Relaxed structures: In0.5Ga0.5P/In0.875Ga0.125P on In0.875Ga0.125P(001)

Each layer is strained to the substrate's lattice, and an alloy is one quasirandom cell.

Bulk In0.5Ga0.5P, strained in its (001) plane (In0.5Ga0.5P), relaxed in r2SCAN+rVV10:
{"group": "C2", "cell": {"a": 11.658, "b": 11.658, "c": 10.964, "beta": 90.0}, "sites": [["Ga", "4c", 0.1203, 0.625, 0.8698], ["Ga", "4c", 0.1211, 0.625, 0.38], ["Ga", "4c", 0.125, 0.8705, 0.6215], ["Ga", "4c", 0.125, 0.3795, 0.6185], ["In", "4c", 0.125, 0.8706, 0.1304], ["In", "4c", 0.1251, 0.3794, 0.1293], ["In", "4c", 0.1292, 0.125, 0.3797], ["In", "4c", 0.1299, 0.125, 0.8702], ["P", "2a", 0, 0.2495, 0], ["P", "2a", 0, 0.7365, 0], ["P", "2b", 0, 0.2633, 0.5], ["P", "2b", 0, 0.7497, 0.5], ["P", "4c", 0.0063, 0.5067, 0.7398], ["P", "4c", 0.007, 0.9934, 0.7395], ["P", "4c", 0.2366, 0.7501, 0.75], ["P", "4c", 0.2431, 0.5067, 0.9891], ["P", "4c", 0.2436, 0.4933, 0.4903], ["P", "4c", 0.2499, 0.2503, 0.7294]]}

A superlattice of the two layers (15 Ga, 33 In and 48 P atoms), relaxed in r2SCAN:
96
Lattice="8.2434 0 0 0 8.2434 0 0 0 33.9293" pbc="T T T"
Ga 4.133 4.137 0.606
Ga 8.229 4.14 0.59
Ga 4.136 8.224 0.629
In 8.227 8.231 0.598
P 2.058 4.122 1.833
P 2.168 0.005 1.942
P 6.181 4.204 1.899
P 6.074 8.152 2.01
Ga 6.143 6.141 3.318
In 2.102 2.102 3.368
In 6.147 2.094 3.363
In 2.094 6.147 3.359
P 8.12 6.18 4.65
P 0.001 2.057 4.783
P 4.242 6.073 4.769
P 4.127 2.174 4.903
Ga 4.165 4.164 6.205
In 8.204 4.161 6.194
In 4.162 8.206 6.205
In 8.197 8.199 6.199
P 2.169 4.235 7.516
P 6.076 4.127 7.633
P 2.056 8.132 7.627
P 6.181 0.005 7.745
In 2.093 2.095 8.94
Ga 2.097 6.149 8.925
Ga 6.149 6.154 8.944
Ga 6.144 2.099 8.963
P 0.001 6.079 10.152
P 8.132 2.169 10.264
P 4.123 6.182 10.255
P 4.229 2.058 10.367
Ga 4.153 4.159 11.57
Ga 8.202 4.165 11.556
Ga 4.16 8.202 11.594
In 8.206 8.207 11.586
P 2.057 4.127 12.763
P 6.176 4.237 12.891
P 2.174 8.242 12.884
P 6.067 8.124 13.013
In 2.104 2.106 14.299
In 6.143 2.099 14.311
In 2.095 6.141 14.309
Ga 6.137 6.136 14.343
P 8.146 6.175 15.637
P 0.006 2.061 15.709
P 4.12 2.178 15.843
P 4.207 6.06 15.77
In 8.227 8.222 17.148
Ga 4.138 4.133 17.195
In 8.23 4.136 17.159
In 4.135 8.226 17.163
P 2.154 4.132 18.544
P 6.186 0.002 18.64
P 6.091 4.12 18.566
P 2.055 8.238 18.617
In 2.077 2.08 20.084
In 6.169 2.079 20.086
In 2.076 6.167 20.075
In 6.168 6.165 20.076
P 8.242 6.174 21.538
P 4.134 2.06 21.594
P 8.233 2.069 21.57
P 4.123 6.184 21.562
In 8.222 4.14 23.047
In 4.145 4.141 23.052
In 4.142 8.225 23.058
In 8.221 8.223 23.054
P 2.069 0.001 24.508
P 2.061 4.122 24.482
P 6.184 4.223 24.574
P 6.171 8.14 24.599
In 2.083 2.077 25.965
In 6.169 2.074 25.963
In 2.078 6.168 25.966
Ga 6.17 6.165 25.969
P 8.145 6.184 27.313
P 0.003 2.056 27.401
P 4.221 6.094 27.386
P 4.127 2.153 27.473
Ga 4.145 4.14 28.79
In 8.229 4.142 28.826
In 4.142 8.226 28.83
In 8.227 8.221 28.838
P 2.185 4.137 30.164
P 6.065 4.123 30.194
P 6.182 0.001 30.329
P 2.065 8.237 30.296
In 2.108 2.106 31.731
In 6.143 2.104 31.74
In 2.106 6.145 31.725
In 6.141 6.142 31.735
P 8.239 2.178 33.176
P 0.004 6.068 33.151
P 4.135 2.06 33.296
P 4.121 6.183 33.273
